Relaxed structures: AuIn2 with Pt on 3 of 7 Au sites

The cell and atoms relaxed within their starting symmetry. The learned potential PET-MAD chose the sites of any additives.

The crystal (Au4In14Pt3), relaxed in r2SCAN:
{"group": "P-1", "cell": {"a": 7.941, "b": 7.946, "c": 7.953, "alpha": 99.5, "beta": 99.61, "gamma": 99.5}, "sites": [["Au", "2i", 0.2143, 0.8574, 0.9292], ["Au", "2i", 0.357, 0.4277, 0.2145], ["In", "2i", 0.0344, 0.3946, 0.3279], ["In", "2i", 0.1061, 0.1801, 0.958], ["In", "2i", 0.176, 0.9658, 0.6002], ["In", "2i", 0.2492, 0.7525, 0.2586], ["In", "2i", 0.3168, 0.5323, 0.8889], ["In", "2i", 0.3894, 0.3152, 0.5378], ["In", "2i", 0.4663, 0.1039, 0.1852], ["Pt", "1f", 0.5, 0, 0.5], ["Pt", "2i", 0.0717, 0.2863, 0.6431]]}
